Relaxed structures: I4/mmm Ba2ZnN2(001) on P63/mmc WSe2(0001)

5 cells of Ba2ZnN2(001) on 9 of WSe2(0001), with [1-10] along [1-100]; the film is strained by +1.3% and −2.5% in the plane and +0.8% along its normal. The learned potential PET-MAD placed the film on the substrate, for up to three pairs of terminations. DFT then relaxed up to 6 Å on each side of the interface, with the rest of the substrate held and the rest of the film rigid, and the same atoms of each slab alone.

The interface (40 Ba, 40 N, 72 Se, 36 W and 20 Zn atoms), relaxed in r2SCAN+rVV10:
208
Lattice="0 5.7146 0 -14.8469 -2.8573 0 0 0 64" pbc="T T F"
Se -13.191 -1.912 6.959
Se -14.841 0.946 6.959
Se -11.541 0.946 6.959
Se -8.242 0.946 6.959
Se -4.942 0.946 6.959
Se -1.643 0.946 6.959
Se -9.892 3.803 6.959
Se -6.592 3.803 6.959
Se -3.293 3.803 6.959
W -14.843 -0.959 8.622
W -11.544 -0.959 8.622
W -8.245 -0.959 8.622
W -13.194 1.898 8.622
W -9.894 1.898 8.622
W -6.595 1.898 8.622
W -3.296 1.898 8.622
W -4.945 4.755 8.622
W -1.646 4.755 8.622
Se -13.193 -1.912 10.283
Se -14.843 0.945 10.283
Se -11.544 0.945 10.283
Se -8.245 0.945 10.283
Se -4.945 0.945 10.283
Se -1.646 0.945 10.283
Se -9.894 3.803 10.283
Se -6.595 3.802 10.283
Se -3.296 3.803 10.283
Se -11.548 -0.952 13.599
Se -8.248 -0.952 13.599
Se -4.949 -0.952 13.599
Se -13.197 1.905 13.599
Se -9.898 1.905 13.599
Se -6.599 1.905 13.599
Se -3.299 1.905 13.599
Se 0 1.905 13.599
Se -1.65 4.762 13.599
W -13.197 -1.905 15.265
W -9.898 -1.905 15.265
W -11.548 0.952 15.265
W -8.248 0.952 15.265
W -4.949 0.952 15.265
W -1.65 0.952 15.265
W -6.599 3.81 15.265
W -3.299 3.81 15.265
W 0 3.81 15.265
Se -11.548 -0.952 16.931
Se -8.248 -0.952 16.931
Se -4.949 -0.952 16.931
Se -13.197 1.905 16.931
Se -9.898 1.905 16.931
Se -6.599 1.905 16.931
Se -3.299 1.905 16.931
Se 0 1.905 16.931
Se -1.65 4.762 16.931
Se -13.197 -1.905 20.141
Se -9.898 -1.905 20.141
Se -11.548 0.952 20.141
Se -8.248 0.952 20.141
Se -4.949 0.952 20.141
Se -1.65 0.952 20.141
Se -6.599 3.81 20.141
Se -3.299 3.81 20.141
Se 0 3.81 20.141
W -11.548 -0.952 21.807
W -8.248 -0.952 21.807
W -4.949 -0.952 21.807
W -13.197 1.905 21.807
W -9.898 1.905 21.807
W -6.599 1.905 21.807
W -3.299 1.905 21.807
W 0 1.905 21.807
W -1.65 4.762 21.807
Se -13.197 -1.905 23.473
Se -9.898 -1.905 23.473
Se -11.548 0.952 23.473
Se -8.248 0.952 23.473
Se -4.949 0.952 23.473
Se -1.65 0.952 23.473
Se -6.599 3.81 23.473
Se -3.299 3.81 23.473
Se 0 3.81 23.473
Se -14.831 -0.957 26.739
Se -11.531 -0.957 26.736
Se -8.232 -0.956 26.743
Se -13.177 1.9 26.736
Se -9.877 1.9 26.738
Se -6.58 1.9 26.735
Se -3.281 1.9 26.735
Se -4.931 4.758 26.737
Se -1.629 4.759 26.742
W -13.18 -1.91 28.409
W -14.823 0.946 28.412
W -11.525 0.949 28.41
W -8.226 0.953 28.413
W -4.929 0.951 28.409
W -1.635 0.951 28.413
W -9.886 3.802 28.411
W -6.579 3.8 28.409
W -3.281 3.802 28.409
Se -14.827 -0.963 30.083
Se -8.231 -0.966 30.073
Se -11.538 -0.95 30.078
Se -4.93 -0.948 30.073
Se -13.168 1.907 30.08
Se -9.88 1.897 30.086
Se -6.57 1.901 30.088
Se -3.29 1.903 30.087
Se -1.63 4.75 30.076
Ba -13.956 0.505 33.229
Ba -8.02 0.522 33.213
Ba -2.076 0.531 33.215
Ba -5.045 3.345 33.237
Ba -10.977 3.361 33.231
N -13.553 -2.381 33.736
N -10.587 0.473 33.738
N -4.648 0.492 33.735
N -7.623 3.337 33.734
N -1.681 3.32 33.737
Zn -14.016 -2.349 35.47
Zn -11.048 0.503 35.472
Zn -5.109 0.505 35.47
Zn -8.078 3.369 35.47
Zn -2.14 3.365 35.472
N -14.287 -2.334 37.276
N -11.32 0.522 37.278
N -5.38 0.518 37.276
N -8.349 3.381 37.276
N -2.411 3.384 37.278
Ba -14.13 0.516 37.384
Ba -8.191 0.516 37.381
Ba -2.252 0.516 37.381
Ba -11.161 3.372 37.385
Ba -5.222 3.372 37.386
Ba -14.154 -2.341 39.86
Ba -11.185 0.516 39.86
Ba -5.246 0.516 39.86
Ba -8.216 3.373 39.86
Ba -2.277 3.373 39.86
N -14.155 0.515 40.062
N -8.216 0.514 40.062
N -2.278 0.514 40.062
N -11.186 3.372 40.062
N -5.247 3.372 40.062
Zn -14.155 0.516 41.887
Zn -8.216 0.516 41.887
Zn -2.278 0.516 41.887
Zn -11.186 3.373 41.887
Zn -5.247 3.373 41.887
N -14.155 0.516 43.713
N -8.216 0.516 43.713
N -2.277 0.516 43.713
N -11.185 3.373 43.713
N -5.247 3.373 43.713
Ba -14.154 -2.34 43.913
Ba -11.185 0.517 43.913
Ba -5.246 0.517 43.913
Ba -8.215 3.374 43.913
Ba -2.276 3.374 43.913
Ba -14.154 0.516 46.372
Ba -8.216 0.516 46.372
Ba -2.277 0.516 46.372
Ba -11.185 3.374 46.372
Ba -5.246 3.373 46.372
N -14.155 -2.343 46.573
N -11.186 0.515 46.573
N -5.247 0.515 46.573
N -8.216 3.372 46.573
N -2.278 3.372 46.573
Zn -14.155 -2.341 48.399
Zn -11.186 0.516 48.399
Zn -5.247 0.516 48.399
Zn -8.216 3.373 48.399
Zn -2.278 3.373 48.399
N -14.155 -2.341 50.224
N -11.185 0.516 50.224
N -5.247 0.516 50.224
N -8.216 3.373 50.224
N -2.277 3.373 50.224
Ba -14.154 0.517 50.425
Ba -8.215 0.517 50.425
Ba -2.276 0.517 50.425
Ba -11.185 3.374 50.425
Ba -5.246 3.374 50.425
Ba -14.156 -2.341 52.865
Ba -11.187 0.516 52.865
Ba -5.248 0.516 52.865
Ba -8.217 3.373 52.865
Ba -2.279 3.373 52.865
N -14.16 0.517 53.019
N -8.221 0.517 53.019
N -2.282 0.517 53.019
N -11.19 3.375 53.019
N -5.252 3.375 53.019
Zn -14.148 0.514 54.836
Zn -8.209 0.514 54.836
Zn -2.27 0.514 54.836
Zn -11.178 3.372 54.836
Zn -5.24 3.372 54.836
N -14.132 0.509 56.641
N -8.194 0.509 56.641
N -2.255 0.509 56.641
N -11.163 3.366 56.641
N -5.224 3.366 56.641
Ba -14.136 -2.34 57.046
Ba -11.166 0.517 57.046
Ba -5.228 0.517 57.046
Ba -8.197 3.374 57.046
Ba -2.258 3.374 57.046

The strained slab of I4/mmm Ba2ZnN2(001) alone (40 Ba, 40 N and 20 Zn atoms), relaxed in r2SCAN+rVV10:
100
Lattice="0 5.7146 0 -14.8469 -2.8573 0 0 0 38.4" pbc="T T F"
Ba -14.027 0.5 7.354
Ba -8.089 0.501 7.355
Ba -2.148 0.5 7.355
Ba -11.059 3.358 7.355
Ba -5.118 3.357 7.355
N -13.654 -2.382 7.71
N -10.684 0.475 7.71
N -4.744 0.476 7.71
N -7.713 3.331 7.711
N -1.774 3.332 7.711
Zn -14.067 -2.352 9.475
Zn -11.098 0.506 9.475
Zn -5.159 0.505 9.475
Zn -8.129 3.363 9.475
Zn -2.19 3.363 9.475
N -14.319 -2.335 11.276
N -11.349 0.523 11.276
N -5.41 0.523 11.276
N -8.38 3.38 11.276
N -2.441 3.38 11.276
Ba -14.174 0.517 11.456
Ba -8.235 0.517 11.456
Ba -2.297 0.517 11.456
Ba -11.205 3.374 11.456
Ba -5.266 3.374 11.456
Ba -14.196 -2.337 13.903
Ba -11.227 0.52 13.903
Ba -5.288 0.52 13.903
Ba -8.257 3.377 13.903
Ba -2.319 3.377 13.903
N -14.197 0.518 14.105
N -8.258 0.518 14.105
N -2.319 0.518 14.105
N -11.227 3.375 14.105
N -5.289 3.375 14.105
Zn -14.197 0.52 15.93
Zn -8.258 0.52 15.93
Zn -2.319 0.52 15.93
Zn -11.228 3.377 15.93
Zn -5.289 3.377 15.93
N -14.196 0.52 17.756
N -8.258 0.519 17.756
N -2.319 0.519 17.756
N -11.227 3.377 17.756
N -5.288 3.377 17.756
Ba -14.196 -2.337 17.956
Ba -11.227 0.521 17.956
Ba -5.288 0.521 17.956
Ba -8.257 3.378 17.956
Ba -2.318 3.378 17.956
Ba -14.196 0.52 20.414
Ba -8.257 0.52 20.414
Ba -2.319 0.52 20.414
Ba -11.227 3.377 20.414
Ba -5.288 3.377 20.414
N -14.197 -2.339 20.616
N -11.227 0.518 20.616
N -5.289 0.518 20.616
N -8.258 3.375 20.616
N -2.319 3.375 20.616
Zn -14.197 -2.337 22.441
Zn -11.228 0.52 22.441
Zn -5.289 0.52 22.441
Zn -8.258 3.377 22.441
Zn -2.319 3.377 22.441
N -14.196 -2.338 24.267
N -11.227 0.52 24.267
N -5.288 0.519 24.267
N -8.258 3.377 24.267
N -2.319 3.377 24.267
Ba -14.196 0.521 24.468
Ba -8.257 0.521 24.468
Ba -2.318 0.521 24.468
Ba -11.227 3.378 24.468
Ba -5.288 3.378 24.468
Ba -14.198 -2.338 26.908
Ba -11.228 0.519 26.908
Ba -5.29 0.519 26.908
Ba -8.259 3.377 26.908
Ba -2.32 3.377 26.908
N -14.202 0.521 27.062
N -8.263 0.521 27.062
N -2.324 0.521 27.062
N -11.232 3.378 27.062
N -5.293 3.378 27.062
Zn -14.19 0.518 28.878
Zn -8.251 0.518 28.878
Zn -2.312 0.518 28.878
Zn -11.22 3.375 28.878
Zn -5.282 3.375 28.878
N -14.174 0.513 30.683
N -8.235 0.513 30.683
N -2.297 0.513 30.683
N -11.205 3.37 30.683
N -5.266 3.37 30.683
Ba -14.178 -2.337 31.089
Ba -11.208 0.521 31.089
Ba -5.269 0.521 31.089
Ba -8.239 3.378 31.089
Ba -2.3 3.378 31.089
